Relaxed crystal structures

Tl2HfO3 (Pnma), relaxed in r2SCAN:
{"group": "Pnma", "cell": {"a": 13.141, "b": 3.95, "c": 10.105}, "sites": [["Hf", "4c", 0.0993, 0.25, 0.0385], ["Tl", "4c", 0.3424, 0.25, 0.2422], ["Tl", "4c", 0.3883, 0.25, 0.8631], ["O", "4c", 0.9466, 0.25, 0.959], ["O", "4c", 0.1623, 0.25, 0.2141], ["O", "4c", 0.2004, 0.25, 0.9007]]}

Tl2TeO3 (P-3), relaxed in r2SCAN:
{"group": "P-3", "cell": {"a": 6.343, "c": 7.419}, "sites": [["Tl", "1a", 0, 0, 0], ["Tl", "1b", 0, 0, 0.5], ["Tl", "2d", "1/3", "2/3", 0.626], ["Te", "2d", "1/3", "2/3", 0.1398], ["O", "6g", 0.099, 0.3839, 0.2547]]}

Tl2TeO3 (P-1), relaxed in r2SCAN:
{"group": "P-1", "cell": {"a": 6.445, "b": 7.514, "c": 10.882, "alpha": 96.49, "beta": 85.27, "gamma": 94.71}, "sites": [["Tl", "2i", 0.2521, -0.1367, 0.2654], ["Tl", "2i", 0.2281, 0.1063, 0.572], ["Tl", "2i", 0.2667, 0.3763, 0.2436], ["Tl", "2i", 0.2462, 0.8819, 0.9018], ["Te", "2i", 0.2195, 0.3639, 0.9154], ["Te", "2i", 0.2444, 0.628, 0.5776], ["O", "2i", 0.0363, 0.6043, 0.1445], ["O", "2i", 0.0588, 0.7668, 0.6824], ["O", "2i", 0.1428, 0.6309, 0.4218], ["O", "2i", 0.1328, 0.1828, 0.0176], ["O", "2i", 0.3479, 0.2141, 0.7865], ["O", "2i", 0.4551, 0.8129, 0.5684]]}

Tl2TeO3 (Pban), relaxed in r2SCAN:
{"group": "Pban", "origin": 2, "cell": {"a": 11.897, "b": 16.626, "c": 5.202}, "sites": [["Tl", "8m", 0.1239, 0.1686, 0.2486], ["Tl", "8m", 0.1328, 0.0035, 0.7542], ["Te", "8m", 0.0959, 0.6577, 0.723], ["O", "8m", 0.0536, 0.1878, 0.7804], ["O", "8m", 0.0772, 0.5479, 0.7923], ["O", "8m", 0.0871, 0.6521, 0.3633]]}

Ba2SnO3 (P21/c), relaxed in r2SCAN:
{"group": "P2_1/c", "cell": {"a": 5.826, "b": 11.006, "c": 7.896, "beta": 90.81}, "sites": [["Ba", "4e", 0.2488, 0.4184, 0.1587], ["Ba", "4e", 0.2485, 0.772, 0.0581], ["Sn", "4e", 0.2529, 0.0832, 0.1989], ["O", "4e", 0.596, 0.1206, 0.2117], ["O", "4e", 0.2622, 0.9305, 0.3633], ["O", "4e", 0.1773, 0.2134, 0.3751]]}

Sr2SnO3 (P21/c), relaxed in r2SCAN:
{"group": "P2_1/c", "cell": {"a": 5.408, "b": 10.619, "c": 7.459, "beta": 91.15}, "sites": [["Sr", "4e", 0.2475, 0.4203, 0.1521], ["Sr", "4e", 0.2501, 0.7679, 0.0724], ["Sn", "4e", 0.2504, 0.0858, 0.185], ["O", "4e", 0.623, 0.1145, 0.1956], ["O", "4e", 0.2574, 0.9254, 0.3674], ["O", "4e", 0.2051, 0.225, 0.3769]]}

Tl2ZrO3 (Pnma), relaxed in r2SCAN:
{"group": "Pnma", "cell": {"a": 13.2, "b": 3.97, "c": 10.139}, "sites": [["Zr", "4c", 0.1, 0.25, 0.0405], ["Tl", "4c", 0.3427, 0.25, 0.2447], ["Tl", "4c", 0.3877, 0.25, 0.863], ["O", "4c", 0.9478, 0.25, 0.954], ["O", "4c", 0.1639, 0.25, 0.2163], ["O", "4c", 0.2006, 0.25, 0.9021]]}

Tl2TeO3 (P21/c), relaxed in r2SCAN:
{"group": "P2_1/c", "cell": {"a": 6.286, "b": 11.004, "c": 7.462, "beta": 92.03}, "sites": [["Tl", "4e", 0.2419, 0.4143, 0.1214], ["Tl", "4e", 0.2291, 0.7595, 0.1423], ["Te", "4e", 0.3406, 0.0858, 0.1504], ["O", "4e", 0.6259, 0.0882, 0.0855], ["O", "4e", 0.3568, 0.955, 0.3121], ["O", "4e", 0.3783, 0.2099, 0.3249]]}

Tl2TeO3 (P21/c), relaxed in r2SCAN:
{"group": "P2_1/c", "cell": {"a": 4.845, "b": 10.973, "c": 9.348, "beta": 92.43}, "sites": [["Tl", "4e", 0.2483, 0.4259, 0.1407], ["Tl", "4e", 0.2351, 0.7383, 0.1119], ["Te", "4e", 0.2671, 0.0871, 0.1223], ["O", "4e", 0.6528, 0.0765, 0.1313], ["O", "4e", 0.2079, 0.9471, 0.2327], ["O", "4e", 0.2364, 0.2108, 0.261]]}

Tl2ZrO3 (Cmcm), relaxed in HSEsol:
{"group": "Cmcm", "cell": {"a": 10.226, "b": 7.322, "c": 5.865}, "sites": [["Tl", "8g", 0.1634, 0.1187, 0.25], ["Zr", "4c", 0, 0.587, 0.25], ["O", "4c", 0, 0.8475, 0.25], ["O", "8e", 0.3711, 0, 0]]}

Tl2TiO3 (Cmc21), relaxed in HSEsol:
{"group": "Cmc2_1", "cell": {"a": 10.341, "b": 7.131, "c": 5.477}, "sites": [["Tl", "8b", 0.1637, 0.1417, 0.3], ["Ti", "4a", 0, 0.5782, 0.2215], ["O", "4a", 0, 0.822, 0.1939], ["O", "8b", 0.3795, -0.0037, -0.0252]]}

Tl2TiO3 (P21), relaxed in r2SCAN:
{"group": "P2_1", "cell": {"a": 8.09, "b": 5.371, "c": 5.727, "beta": 115.23}, "sites": [["Tl", "2a", 0.3106, 0.2656, 0.9088], ["Tl", "2a", 1.0211, 0.32, 0.2404], ["Ti", "2a", 0.5864, 0.2544, 0.5703], ["O", "2a", 0.8236, 0.244, 0.7715], ["O", "2a", 0.4724, 1.0061, 0.699], ["O", "2a", 0.5254, 1.0048, 0.2995]]}

Tl2TiO3 (P-1), relaxed in HSEsol:
{"group": "P-1", "cell": {"a": 5.36, "b": 5.787, "c": 7.626, "alpha": 74.48, "beta": 82.12, "gamma": 82.82}, "sites": [["Tl", "2i", 0.1885, 0.2286, 0.0057], ["Tl", "2i", 0.2794, 0.5789, 0.3123], ["Ti", "2i", 0.2349, 0.9869, 0.5816], ["O", "2i", 0.0043, 0.777, 0.5388], ["O", "2i", 0.1789, 0.9541, 0.8198], ["O", "2i", 0.4883, 0.2156, 0.5003]]}

Tl2ZrO3 (Cmcm), relaxed in r2SCAN:
{"group": "Cmcm", "cell": {"a": 10.23, "b": 13.427, "c": 4.023}, "sites": [["Tl", "8g", 0.1924, 0.1376, 0.25], ["Zr", "4c", 0, 0.3978, 0.25], ["O", "4c", 0, 0.5599, 0.25], ["O", "8g", 0.1591, 0.3177, 0.25]]}
